Relaxed structures from a DFT study of Ti(NMe2)4 adsorbed on β-Si3N4(0001) with 6.0 OH and 6.0 NH per nm²

They can include metastable forms and reference structures, such as a clean host or a free molecule. Learned potentials proposed many of the starting structures, and made any amorphous part.

A slab (C8H60N64O9Si45Ti), relaxed in r2SCAN+rVV10 with the first 60 atoms held:
187
Lattice="13.1581 0 0 -6.5791 11.3953 0 0 0 32" pbc="T T F"
H 10.907 0.976 5
H 6.859 1.361 5
H 1.971 1.461 5
H 4.328 4.775 5
H 0.28 5.159 5
H 8.55 5.26 5
H -2.251 8.573 5
H 6.859 8.957 5
H 1.971 9.058 5
H 4.546 1.866 5.36
H -0.657 2.727 5.36
H 9.268 3.005 5.359
H -2.033 5.664 5.36
H 5.922 6.525 5.36
H 2.689 6.803 5.359
H 4.546 9.463 5.36
H -0.657 10.323 5.36
H -3.89 10.602 5.359
N 8.772 0 6.197
Si 10.487 0.212 6.197
Si 7.731 1.379 6.197
Si 1.52 2.207 6.197
N -0.203 2.392 6.197
N 4.609 2.426 6.197
N 8.752 2.779 6.197
N 2.193 3.798 6.197
Si 3.908 4.011 6.197
Si 1.152 5.177 6.197
Si 8.099 6.006 6.197
N -1.97 6.225 6.197
N 6.376 6.191 6.197
N 2.173 6.577 6.197
N -4.386 7.597 6.197
Si -2.672 7.809 6.197
Si 7.731 8.975 6.197
Si 1.52 9.804 6.197
N -0.203 9.989 6.197
N 4.609 10.023 6.197
N -4.406 10.375 6.197
N 4.386 0 7.649
N 10.985 1.02 7.649
N 1.97 1.372 7.649
N 6.782 1.406 7.649
Si 5.059 1.591 7.649
Si -1.152 2.42 7.649
Si 9.251 3.586 7.649
N -2.193 3.799 7.649
N 4.406 4.818 7.649
N 0.203 5.205 7.649
N 8.549 5.171 7.649
Si -1.52 5.389 7.649
Si 5.427 6.218 7.649
Si 2.672 7.384 7.649
N 4.386 7.597 7.649
N -2.173 8.617 7.649
N 1.97 8.969 7.649
N 6.782 9.003 7.649
Si 5.059 9.188 7.649
Si -1.152 10.017 7.649
Si -3.908 11.183 7.649
N 8.774 0.006 9.116
Si 10.492 0.2 9.097
Si 7.739 1.39 9.095
Si 1.506 2.207 9.098
N -0.221 2.39 9.099
N 4.612 2.409 9.099
N 8.761 2.794 9.099
N 2.195 3.794 9.12
Si 3.913 3.999 9.103
Si 1.16 5.184 9.095
Si 8.08 6.008 9.098
N -1.968 6.206 9.099
N 6.356 6.194 9.102
N 2.185 6.583 9.099
N -4.386 7.598 9.128
Si -2.664 7.796 9.1
Si 7.739 8.989 9.098
Si 1.511 9.807 9.108
N -0.218 9.995 9.101
N 4.618 10.012 9.095
N -4.389 10.386 9.1
N 6.797 1.432 10.546
N 0.21 5.17 10.535
N 10.999 0.992 10.552
N 1.942 1.37 10.551
Si 5.075 1.588 10.56
Si -1.164 2.404 10.56
Si 9.24 3.606 10.56
N 4.412 4.795 10.559
N 8.517 5.177 10.554
Si -1.498 5.373 10.553
Si 5.4 6.211 10.562
Si 2.649 7.408 10.568
N 4.381 7.602 10.64
N -2.156 8.588 10.555
N 1.961 8.993 10.551
N 6.798 9.034 10.551
Si 5.07 9.182 10.555
Si -1.146 9.998 10.572
Si -3.905 11.198 10.561
N 10.958 3.792 10.661
N -2.185 11.39 10.668
N 2.123 6.544 11.934
Si 10.463 0.213 12.012
Si 7.737 1.355 12.002
Si 1.536 2.217 12.015
N -0.172 2.414 11.975
N 4.554 2.443 11.964
N 8.759 2.738 11.972
Si 3.886 4.038 12.036
Si 1.156 5.168 12.005
Si 8.106 6.019 12.018
N -2.018 6.227 11.965
N 6.404 6.231 11.969
Si -2.682 7.811 12.017
Si 7.732 8.959 12.015
N -0.157 10.006 11.989
N 4.562 10.024 11.979
N -4.386 10.326 11.973
N 8.769 0.003 12.149
Si 1.566 9.764 12.081
N 2.188 3.798 12.156
N -4.385 7.598 12.169
H 4.075 1.82 12.613
H 9.547 2.624 12.61
H -0.459 3.16 12.61
H -2.506 5.602 12.607
H 6.092 6.949 12.622
H 3.978 9.402 12.554
H -3.602 10.217 12.616
H -0.448 10.758 12.614
H 2.197 7.154 12.758
H 5.989 1.98 13.148
H -1.286 9.03 13.144
H 5.937 9.531 13.07
H 1.883 0.416 13.193
H 11.855 1.424 13.178
H 8.455 4.215 13.184
H 5.305 5.177 13.223
H -0.594 5.745 13.156
O 10.952 1.081 13.316
O 2.048 1.368 13.317
O 6.733 1.364 13.3
O 0.148 5.127 13.297
O 8.615 5.167 13.318
O -2.183 8.673 13.315
O 2.131 8.918 13.292
O 6.712 8.966 13.295
O 4.411 4.822 13.364
H 2.807 9.028 14.674
H 4.601 7.496 14.788
H 0.586 8.046 14.919
H -0.761 11.153 14.913
H 5.173 9.735 15.116
H 0.582 6.327 15.302
H 7.957 0.915 15.426
H 3.909 10.927 15.434
H 3.115 6.818 15.468
H -0.887 7.295 15.561
C 0.208 7.3 15.636
C 3.886 7.575 15.613
N 3.282 8.921 15.63
C 4.315 9.967 15.751
H -1.206 9.711 15.857
C -0.748 10.698 15.91
C 7.875 0.495 16.434
N 0.605 10.61 16.413
H 4.419 7.379 16.545
H -1.364 11.329 16.564
H 8.885 0.385 16.845
H 4.667 10.04 16.783
N 0.654 7.598 16.99
Ti 1.655 9.17 16.976
H 7.342 1.218 17.066
H 0.679 5.62 17.709
H -0.823 6.506 18.005
C 0.269 6.607 17.963
H 3.128 7.53 18.501
N 2.376 9.488 18.693
H 0.623 6.89 18.955
H 8.301 0.011 19.2
C 3.165 8.378 19.194
H 4.221 8.655 19.326
C 2.348 10.61 19.599
H 3.356 11.014 19.772
H 2.788 8.022 20.162
H 1.942 10.316 20.577

A slab (C8H60N64O9Si45Ti), relaxed in r2SCAN+rVV10 with the first 60 atoms held:
187
Lattice="13.1581 0 0 -6.5791 11.3953 0 0 0 32" pbc="T T F"
H 10.907 0.976 5
H 6.859 1.361 5
H 1.971 1.461 5
H 4.328 4.775 5
H 0.28 5.159 5
H 8.55 5.26 5
H -2.251 8.573 5
H 6.859 8.957 5
H 1.971 9.058 5
H 4.546 1.866 5.36
H -0.657 2.727 5.36
H 9.268 3.005 5.359
H -2.033 5.664 5.36
H 5.922 6.525 5.36
H 2.689 6.803 5.359
H 4.546 9.463 5.36
H -0.657 10.323 5.36
H -3.89 10.602 5.359
N 8.772 0 6.197
Si 10.487 0.212 6.197
Si 7.731 1.379 6.197
Si 1.52 2.207 6.197
N -0.203 2.392 6.197
N 4.609 2.426 6.197
N 8.752 2.779 6.197
N 2.193 3.798 6.197
Si 3.908 4.011 6.197
Si 1.152 5.177 6.197
Si 8.099 6.006 6.197
N -1.97 6.225 6.197
N 6.376 6.191 6.197
N 2.173 6.577 6.197
N -4.386 7.597 6.197
Si -2.672 7.809 6.197
Si 7.731 8.975 6.197
Si 1.52 9.804 6.197
N -0.203 9.989 6.197
N 4.609 10.023 6.197
N -4.406 10.375 6.197
N 4.386 0 7.649
N 10.985 1.02 7.649
N 1.97 1.372 7.649
N 6.782 1.406 7.649
Si 5.059 1.591 7.649
Si -1.152 2.42 7.649
Si 9.251 3.586 7.649
N -2.193 3.799 7.649
N 4.406 4.818 7.649
N 0.203 5.205 7.649
N 8.549 5.171 7.649
Si -1.52 5.389 7.649
Si 5.427 6.218 7.649
Si 2.672 7.384 7.649
N 4.386 7.597 7.649
N -2.173 8.617 7.649
N 1.97 8.969 7.649
N 6.782 9.003 7.649
Si 5.059 9.188 7.649
Si -1.152 10.017 7.649
Si -3.908 11.183 7.649
Si 10.493 0.197 9.095
Si 7.737 1.385 9.106
Si 1.511 2.212 9.099
N -0.216 2.397 9.096
N 4.616 2.416 9.103
N 8.764 2.788 9.1
N 2.19 3.803 9.117
Si 3.91 4.003 9.095
Si 1.159 5.192 9.098
Si 8.084 6.007 9.099
N -1.965 6.207 9.099
N 6.358 6.192 9.098
N 2.179 6.595 9.1
N -4.382 7.594 9.12
Si -2.662 7.797 9.103
Si 7.742 8.983 9.097
Si 1.502 9.805 9.097
N -0.221 9.991 9.1
N 4.617 10.006 9.099
N -4.397 10.389 9.102
N 2.195 11.392 9.122
N 11.003 0.995 10.543
N 4.377 4.828 10.536
N 6.798 8.982 10.54
N 4.39 0.004 10.641
N 1.967 1.392 10.552
N 6.807 1.41 10.567
Si 5.081 1.593 10.569
Si -1.159 2.409 10.555
Si 9.246 3.602 10.559
N 0.219 5.232 10.552
N 8.515 5.168 10.552
Si -1.504 5.39 10.564
Si 5.407 6.21 10.555
Si 2.663 7.405 10.562
N -2.159 8.59 10.557
N 1.94 8.975 10.552
Si 5.087 9.178 10.555
Si -1.17 10.008 10.564
Si -3.91 11.203 10.567
N -2.192 3.799 10.659
N 4.381 7.601 10.66
N 4.601 2.483 11.941
N -4.44 10.329 11.926
Si 10.489 0.212 12.002
Si 7.731 1.363 12.037
Si 1.552 2.215 12.014
N -0.156 2.429 11.954
N 8.777 2.731 11.976
Si 3.9 4.022 12.003
Si 1.152 5.163 12.015
Si 8.107 6.011 12.018
N -2.023 6.242 11.968
N 6.399 6.216 11.97
N 2.176 6.542 11.977
Si -2.695 7.832 12.031
Si 7.734 8.957 12.012
Si 1.538 9.822 12.014
N -0.166 10.03 11.971
N 4.579 10.032 11.961
N 8.794 0.002 12.154
N 2.199 3.807 12.157
N 8.766 7.587 12.158
H 9.575 2.622 12.601
H -0.46 3.146 12.612
H -2.495 5.618 12.622
H 2.958 6.434 12.622
H 6.108 6.956 12.611
H 4.117 9.41 12.622
H -0.478 10.752 12.621
H 5.045 2.132 12.787
H -4.069 10.679 12.801
H 11.909 1.385 13.17
H 8.461 4.196 13.163
H 5.281 5.22 13.179
H -0.575 5.755 13.214
H 1.874 8.026 13.205
H -1.292 8.998 13.214
O 10.995 1.068 13.301
O 1.947 1.324 13.328
O 6.731 1.355 13.316
O 4.378 4.876 13.317
O 0.165 5.13 13.319
O 8.605 5.15 13.316
O -2.189 8.648 13.348
O 6.757 8.92 13.325
O 2.047 8.978 13.319
H 6.051 9.582 13.253
H 2.39 1.82 14.022
H 4.332 0.382 14.226
H 7.136 1.359 14.285
H 9.57 2.055 14.813
H 2.334 11.132 14.937
H 3.45 2.859 15.006
H 6.031 3.789 15.236
C 4.41 0.19 15.306
H 8.511 3.327 15.465
H -1.316 10.915 15.453
C 8.891 2.318 15.63
H -3.07 11.039 15.614
N 7.793 1.355 15.722
C 1.746 11.39 15.824
H 7.007 5.09 15.929
H 0.937 10.659 15.903
C 3.475 2.33 15.976
N 4.581 1.408 16.074
H 2.515 1.817 16.13
C 6.144 4.436 16.117
H 5.241 5.059 16.165
H 9.499 2.333 16.547
H 3.555 3.11 16.735
H 2.396 11.273 16.701
Ti 6.246 1.805 16.9
N 6.317 3.641 17.32
H 7.374 5.072 18.448
N 6.374 0.778 18.483
C 6.488 4.424 18.515
H -2.015 11.141 18.534
H 8.284 1.643 18.663
H 5.622 5.077 18.693
H -0.624 10.207 19.12
C -1.083 11.206 19.094
C 7.64 0.917 19.175
H 1.606 11.36 19.223
H 6.603 3.771 19.381
H 5.257 0.085 20.131
H 7.499 1.274 20.206

A slab (C8H60N64O9Si45Ti), relaxed in r2SCAN+rVV10 with the first 60 atoms held:
187
Lattice="13.1581 0 0 -6.5791 11.3953 0 0 0 32" pbc="T T F"
H 10.907 0.976 5
H 6.859 1.361 5
H 1.971 1.461 5
H 4.328 4.775 5
H 0.28 5.159 5
H 8.55 5.26 5
H -2.251 8.573 5
H 6.859 8.957 5
H 1.971 9.058 5
H 4.546 1.866 5.36
H -0.657 2.727 5.36
H 9.268 3.005 5.359
H -2.033 5.664 5.36
H 5.922 6.525 5.36
H 2.689 6.803 5.359
H 4.546 9.463 5.36
H -0.657 10.323 5.36
H -3.89 10.602 5.359
N 8.772 0 6.197
Si 10.487 0.212 6.197
Si 7.731 1.379 6.197
Si 1.52 2.207 6.197
N -0.203 2.392 6.197
N 4.609 2.426 6.197
N 8.752 2.779 6.197
N 2.193 3.798 6.197
Si 3.908 4.011 6.197
Si 1.152 5.177 6.197
Si 8.099 6.006 6.197
N -1.97 6.225 6.197
N 6.376 6.191 6.197
N 2.173 6.577 6.197
N -4.386 7.597 6.197
Si -2.672 7.809 6.197
Si 7.731 8.975 6.197
Si 1.52 9.804 6.197
N -0.203 9.989 6.197
N 4.609 10.023 6.197
N -4.406 10.375 6.197
N 4.386 0 7.649
N 10.985 1.02 7.649
N 1.97 1.372 7.649
N 6.782 1.406 7.649
Si 5.059 1.591 7.649
Si -1.152 2.42 7.649
Si 9.251 3.586 7.649
N -2.193 3.799 7.649
N 4.406 4.818 7.649
N 0.203 5.205 7.649
N 8.549 5.171 7.649
Si -1.52 5.389 7.649
Si 5.427 6.218 7.649
Si 2.672 7.384 7.649
N 4.386 7.597 7.649
N -2.173 8.617 7.649
N 1.97 8.969 7.649
N 6.782 9.003 7.649
Si 5.059 9.188 7.649
Si -1.152 10.017 7.649
Si -3.908 11.183 7.649
N 8.772 0.001 9.127
Si 10.493 0.2 9.099
Si 7.739 1.393 9.098
Si 1.513 2.205 9.12
N -0.216 2.394 9.099
N 4.619 2.411 9.102
N 8.769 2.79 9.097
N 2.195 3.799 9.121
Si 3.914 3.995 9.101
Si 1.162 5.185 9.094
Si 8.081 6.007 9.097
N -1.965 6.213 9.095
N 6.355 6.183 9.101
N 2.183 6.59 9.096
N 8.772 7.595 9.119
Si -2.667 7.8 9.101
Si 7.738 8.984 9.093
Si 1.501 9.806 9.098
N -0.223 9.992 9.102
N 4.606 10.003 9.095
N -4.394 10.385 9.1
Si 9.26 3.612 10.55
N 0.222 5.231 10.543
N 8.52 5.174 10.549
N 6.784 8.975 10.528
Si 5.073 9.162 10.542
N 4.385 0.007 10.643
N 11.01 0.987 10.553
N 1.948 1.389 10.583
N 6.805 1.44 10.556
Si 5.075 1.588 10.568
Si -1.153 2.408 10.562
N -2.181 3.803 10.645
N 4.411 4.78 10.562
Si -1.499 5.392 10.552
Si 5.409 6.19 10.563
Si 2.66 7.399 10.558
N -2.174 8.598 10.558
N 1.938 8.973 10.553
Si -1.177 10.01 10.563
Si -3.924 11.205 10.567
N 4.378 7.583 10.653
N -4.442 10.333 11.932
Si 10.482 0.209 12.015
Si 7.758 1.38 12.007
N -0.182 2.433 11.988
N 4.566 2.432 11.987
N 8.806 2.734 11.954
Si 3.873 4.003 12.031
Si 1.159 5.152 12.005
Si 8.111 6.015 12.015
N -2.036 6.244 11.95
N 6.405 6.21 11.973
N 2.193 6.524 11.964
Si -2.701 7.836 12.031
Si 7.725 8.967 11.996
Si 1.528 9.821 12.015
N -0.173 10.03 11.968
N 4.55 10.008 11.959
Si 1.531 2.163 12.111
N 8.781 0.003 12.163
N 2.177 3.785 12.171
N 8.757 7.601 12.161
H 9.58 2.642 12.61
H -0.473 3.193 12.604
H -2.502 5.619 12.608
H 2.974 6.42 12.611
H 6.102 6.934 12.624
H 4.026 9.388 12.578
H -0.503 10.723 12.637
H 4.123 1.816 12.673
H -4.415 10.96 12.742
H 5.904 9.526 13.029
H 11.884 1.459 13.083
H -0.601 5.834 13.092
H 6.029 2.021 13.181
H 8.46 4.223 13.218
H 5.266 5.19 13.227
H 1.876 8.019 13.201
O 11.017 1.052 13.308
O 6.803 1.443 13.32
O 4.35 4.88 13.329
O 0.136 5.218 13.276
O 8.629 5.175 13.318
H -1.278 8.945 13.26
O 2.046 8.971 13.313
O 6.694 8.991 13.271
O 1.951 1.276 13.374
O -2.18 8.604 13.368
H -2.526 11.097 13.999
H -5.954 10.915 14.421
H 5.654 0.173 14.587
H -0.554 3.839 14.825
H -4.003 9.694 14.805
C 4.605 0.068 14.869
H -0.459 2.091 15.045
N 4.074 1.34 15.328
H 1.444 5.216 15.431
N -5.601 10.973 15.374
Ti 2.164 1.466 15.451
C -0.153 3.053 15.471
H 5.873 2.396 15.618
N 1.286 3.132 15.564
H 7.784 8.873 15.553
C -4.76 9.774 15.582
H -2.015 10.675 15.637
H 2.878 4.39 16.05
H 12.329 0.379 16.142
C 1.787 4.388 16.062
H 5.818 10.002 16.091
C 4.996 2.058 16.183
C 6.397 10.911 16.282
H -0.647 3.145 16.452
H 4.51 2.933 16.615
H -4.273 9.849 16.552
H 5.363 1.435 17.011
H 1.45 4.584 17.091
H 6.757 10.902 17.308
N 2.205 1.261 17.42
H -2.799 11.253 17.467
H 0.641 2.584 17.901
C 3.061 0.336 18.131
C 1.314 1.876 18.376
H -4.096 10.936 18.634
H 3.628 0.848 18.923
H 0.698 1.132 18.911
H 1.879 2.416 19.152

A slab (C8H60N64O9Si45Ti), relaxed in r2SCAN+rVV10 with the first 60 atoms held:
187
Lattice="13.1581 0 0 -6.5791 11.3953 0 0 0 32" pbc="T T F"
H 10.907 0.976 5
H 6.859 1.361 5
H 1.971 1.461 5
H 4.328 4.775 5
H 0.28 5.159 5
H 8.55 5.26 5
H -2.251 8.573 5
H 6.859 8.957 5
H 1.971 9.058 5
H 4.546 1.866 5.36
H -0.657 2.727 5.36
H 9.268 3.005 5.359
H -2.033 5.664 5.36
H 5.922 6.525 5.36
H 2.689 6.803 5.359
H 4.546 9.463 5.36
H -0.657 10.323 5.36
H -3.89 10.602 5.359
N 8.772 0 6.197
Si 10.487 0.212 6.197
Si 7.731 1.379 6.197
Si 1.52 2.207 6.197
N -0.203 2.392 6.197
N 4.609 2.426 6.197
N 8.752 2.779 6.197
N 2.193 3.798 6.197
Si 3.908 4.011 6.197
Si 1.152 5.177 6.197
Si 8.099 6.006 6.197
N -1.97 6.225 6.197
N 6.376 6.191 6.197
N 2.173 6.577 6.197
N -4.386 7.597 6.197
Si -2.672 7.809 6.197
Si 7.731 8.975 6.197
Si 1.52 9.804 6.197
N -0.203 9.989 6.197
N 4.609 10.023 6.197
N -4.406 10.375 6.197
N 4.386 0 7.649
N 10.985 1.02 7.649
N 1.97 1.372 7.649
N 6.782 1.406 7.649
Si 5.059 1.591 7.649
Si -1.152 2.42 7.649
Si 9.251 3.586 7.649
N -2.193 3.799 7.649
N 4.406 4.818 7.649
N 0.203 5.205 7.649
N 8.549 5.171 7.649
Si -1.52 5.389 7.649
Si 5.427 6.218 7.649
Si 2.672 7.384 7.649
N 4.386 7.597 7.649
N -2.173 8.617 7.649
N 1.97 8.969 7.649
N 6.782 9.003 7.649
Si 5.059 9.188 7.649
Si -1.152 10.017 7.649
Si -3.908 11.183 7.649
N 8.771 0.001 9.121
Si 10.493 0.199 9.094
Si 7.738 1.392 9.095
Si 1.514 2.207 9.124
N -0.216 2.39 9.105
N 4.611 2.413 9.095
N 8.767 2.791 9.1
N 2.193 3.801 9.119
Si 3.911 3.999 9.092
Si 1.158 5.185 9.099
Si 8.086 6.008 9.097
N -1.968 6.206 9.099
N 6.361 6.196 9.094
N 2.181 6.589 9.097
N -4.385 7.596 9.12
Si -2.667 7.795 9.098
Si 7.736 8.985 9.098
Si 1.5 9.807 9.096
N -0.224 9.996 9.101
N 4.61 10.005 9.098
N -4.396 10.389 9.108
N 10.998 0.992 10.544
N 6.791 1.434 10.541
N 4.421 4.799 10.532
N 0.215 5.224 10.549
N 8.525 5.173 10.55
Si 5.412 6.212 10.548
N -2.175 8.602 10.549
N 1.931 8.969 10.547
N 6.786 8.976 10.539
N 1.966 1.403 10.59
Si 5.067 1.597 10.56
Si -1.142 2.396 10.579
Si 9.249 3.601 10.565
Si -1.506 5.379 10.56
Si 2.654 7.399 10.56
Si 5.075 9.176 10.555
Si -1.181 10.014 10.557
Si -3.928 11.214 10.575
N 4.381 0.013 10.655
N -2.186 3.786 10.673
N 4.373 7.595 10.659
Si 10.446 0.213 11.991
Si 7.723 1.356 12
N -0.15 2.399 11.999
N 4.575 2.462 11.978
N 8.749 2.732 11.972
Si 3.884 4.041 12.002
Si 1.146 5.154 12.017
Si 8.121 6.028 12.009
N -2.036 6.239 11.951
N 6.416 6.241 11.957
N 2.164 6.541 11.973
Si -2.69 7.83 12.019
Si 7.726 8.979 12.012
Si 1.518 9.806 12.009
N -0.185 10.016 11.969
N 4.556 10.035 11.965
N -4.468 10.369 11.956
Si 1.573 2.187 12.126
N 2.172 11.385 12.13
N 2.195 3.812 12.152
N -4.389 7.615 12.159
H 4.035 1.849 12.598
H 9.526 2.615 12.623
H -0.463 3.123 12.648
H -2.492 5.619 12.62
H 2.953 6.423 12.611
H 6.131 6.992 12.588
H 4.072 9.412 12.612
H -0.475 10.756 12.61
H -4.528 11.022 12.744
H 5.286 5.33 13.049
H 5.976 1.939 13.144
H -1.231 8.97 13.134
H 11.768 1.46 13.175
H 8.453 4.234 13.21
O 4.384 4.994 13.229
H -0.576 5.764 13.22
H 1.875 8.018 13.206
H 5.977 9.561 13.173
O 10.864 1.112 13.28
O 6.716 1.315 13.288
O 0.156 5.131 13.32
O 8.624 5.186 13.316
O -2.123 8.619 13.326
O 2.033 8.973 13.316
O 6.728 8.953 13.309
O 2.132 1.386 13.407
H -2.89 10.978 13.98
H -0.051 1.024 14.428
H 5.643 3.601 14.698
H -0.956 2.496 14.884
H -3.871 9.106 14.89
H -5.043 10.431 14.988
N -3.012 11.048 14.989
H -0.919 11.243 15.198
C -0.324 1.675 15.257
C -4.072 10.079 15.342
H 5.489 1.964 15.358
Ti 2.646 1.633 15.505
C 5.196 3.006 15.505
N 3.759 3.156 15.531
H 3.904 5.248 15.504
H -1.539 9.601 15.476
C -1.738 10.664 15.627
H 2.286 4.62 15.825
N 0.857 2.179 15.893
H 12.207 1.096 15.952
C 3.347 4.459 16.015
H 5.655 3.344 16.445
H -4.103 9.977 16.423
H -0.006 3.893 16.748
H -1.806 10.873 16.693
C 0.511 2.973 17.054
H 3.534 4.553 17.096
N 2.92 1.136 17.386
H 1.067 0.141 17.523
H 1.399 3.25 17.619
H 4.796 2.026 17.738
H -0.169 2.425 17.723
C 1.944 0.37 18.131
C 4.009 1.493 18.264
H -4.219 10.814 18.503
H 4.465 0.606 18.735
H 1.604 0.925 19.02
H 3.66 2.132 19.092

A slab (H36N60O9Si45), relaxed in r2SCAN+rVV10 with the first 60 atoms held:
150
Lattice="13.1581 0 0 -6.5791 11.3953 0 0 0 25" pbc="T T F"
H 10.907 0.976 5
H 6.859 1.361 5
H 1.971 1.461 5
H 4.328 4.775 5
H 0.28 5.159 5
H 8.55 5.26 5
H -2.251 8.573 5
H 6.859 8.957 5
H 1.971 9.058 5
H 4.546 1.866 5.36
H -0.657 2.727 5.36
H 9.268 3.005 5.359
H -2.033 5.664 5.36
H 5.922 6.525 5.36
H 2.689 6.803 5.359
H 4.546 9.463 5.36
H -0.657 10.323 5.36
H -3.89 10.602 5.359
N 8.772 0 6.197
Si 10.487 0.212 6.197
Si 7.731 1.379 6.197
Si 1.52 2.207 6.197
N -0.203 2.392 6.197
N 4.609 2.426 6.197
N 8.752 2.779 6.197
N 2.193 3.798 6.197
Si 3.908 4.011 6.197
Si 1.152 5.177 6.197
Si 8.099 6.006 6.197
N -1.97 6.225 6.197
N 6.376 6.191 6.197
N 2.173 6.577 6.197
N -4.386 7.597 6.197
Si -2.672 7.809 6.197
Si 7.731 8.975 6.197
Si 1.52 9.804 6.197
N -0.203 9.989 6.197
N 4.609 10.023 6.197
N -4.406 10.375 6.197
N 4.386 0 7.649
N 10.985 1.02 7.649
N 1.97 1.372 7.649
N 6.782 1.406 7.649
Si 5.059 1.591 7.649
Si -1.152 2.42 7.649
Si 9.251 3.586 7.649
N -2.193 3.799 7.649
N 4.406 4.818 7.649
N 0.203 5.205 7.649
N 8.549 5.171 7.649
Si -1.52 5.389 7.649
Si 5.427 6.218 7.649
Si 2.672 7.384 7.649
N 4.386 7.597 7.649
N -2.173 8.617 7.649
N 1.97 8.969 7.649
N 6.782 9.003 7.649
Si 5.059 9.188 7.649
Si -1.152 10.017 7.649
Si -3.908 11.183 7.649
Si 10.496 0.198 9.098
Si 7.741 1.386 9.098
Si 1.509 2.211 9.101
N -0.218 2.395 9.1
N 4.617 2.417 9.1
N 8.764 2.788 9.101
N 2.189 3.802 9.117
Si 3.909 4.004 9.095
Si 1.158 5.192 9.098
Si 8.084 6.008 9.098
N -1.967 6.206 9.099
N 6.358 6.192 9.098
N 2.181 6.594 9.1
N -4.384 7.595 9.116
Si -2.665 7.796 9.1
Si 7.741 8.985 9.098
Si 1.504 9.806 9.096
N -0.22 9.993 9.098
N 4.617 10.006 9.1
N -4.396 10.39 9.103
N 2.196 11.394 9.122
N 10.999 0.996 10.549
N 4.383 4.824 10.536
N 0.216 5.232 10.549
N 8.52 5.171 10.548
N 1.946 8.976 10.548
N 6.798 8.989 10.541
N 1.966 1.391 10.556
N 6.802 1.407 10.556
Si 5.076 1.594 10.562
Si -1.157 2.406 10.564
Si 9.245 3.605 10.562
Si -1.506 5.389 10.564
Si 5.411 6.209 10.559
Si 2.666 7.405 10.562
N -2.165 8.591 10.551
Si 5.087 9.181 10.561
Si -1.172 10.003 10.559
Si -3.913 11.201 10.571
N 4.39 0.005 10.651
N -2.192 3.796 10.667
N 4.383 7.601 10.664
N 4.603 2.496 11.926
N -4.446 10.335 11.933
Si 10.485 0.218 12.012
Si 7.738 1.354 12.002
Si 1.559 2.222 12.014
N -0.152 2.421 11.967
N 8.76 2.729 11.973
Si 3.896 4.033 12.005
Si 1.147 5.17 12.014
Si 8.111 6.015 12.015
N -2.021 6.246 11.965
N 6.406 6.209 11.967
N 2.17 6.548 11.976
Si -2.696 7.832 12.026
Si 7.731 8.958 12.015
Si 1.539 9.814 12.01
N -0.163 10.014 11.959
N 4.58 10.042 11.966
N 2.193 3.817 12.149
N 8.767 7.592 12.145
N 2.206 11.394 12.154
H 9.545 2.628 12.616
H -0.458 3.143 12.619
H -2.49 5.626 12.625
H 2.946 6.445 12.631
H 6.101 6.922 12.63
H 4.136 9.418 12.639
H -0.504 10.704 12.625
H 4.732 2 12.8
H -4.031 10.647 12.803
H 11.858 1.401 13.229
H 8.439 4.223 13.214
H -0.576 5.754 13.229
H 1.866 8.041 13.244
O 10.94 1.092 13.317
O 6.722 1.327 13.307
O 2.037 1.358 13.329
O 4.342 4.882 13.329
O 0.163 5.127 13.319
H 5.266 5.173 13.268
O 8.629 5.171 13.315
O -2.203 8.65 13.345
H -1.285 8.947 13.255
O 6.76 8.908 13.328
O 2.047 8.993 13.328
H 6.068 9.585 13.288
H 7.152 1.022 14.113
H 2.232 1.906 14.093

The free adsorbate (C8H24N4Ti), relaxed in r2SCAN+rVV10:
37
C8H24N4Ti
Ti 0.007 0.008 0.006
C -2.803 0.137 -0.704
N -1.532 -0.477 -1.02
C -1.614 -1.35 -2.166
H -2.706 0.807 0.154
H -3.192 0.726 -1.549
H -3.565 -0.617 -0.456
H -2.329 -2.169 -1.998
H -0.64 -1.789 -2.383
H -1.95 -0.809 -3.064
C 0.143 2.616 1.58
N 0.002 1.892 0.341
C -0.271 2.762 -0.782
H -0.767 3.187 1.822
H 0.336 1.928 2.404
H 0.973 3.337 1.534
H -0.407 2.18 -1.698
H 0.553 3.471 -0.956
H -1.185 3.356 -0.625
C -1.111 -1.722 2.256
N -0.061 -0.927 1.67
C 1.149 -0.931 2.463
H -2 -1.7 1.626
H -1.388 -1.351 3.255
H -0.805 -2.772 2.378
H 1.932 -0.339 1.978
H 0.981 -0.504 3.463
H 1.542 -1.95 2.604
C 2.5 0.359 -1.685
N 1.582 -0.49 -0.965
C 2.003 -1.873 -0.958
H 2.164 1.396 -1.661
H 3.511 0.322 -1.252
H 2.59 0.053 -2.739
H 1.303 -2.488 -0.386
H 2.056 -2.285 -1.978
H 3.001 -1.993 -0.508
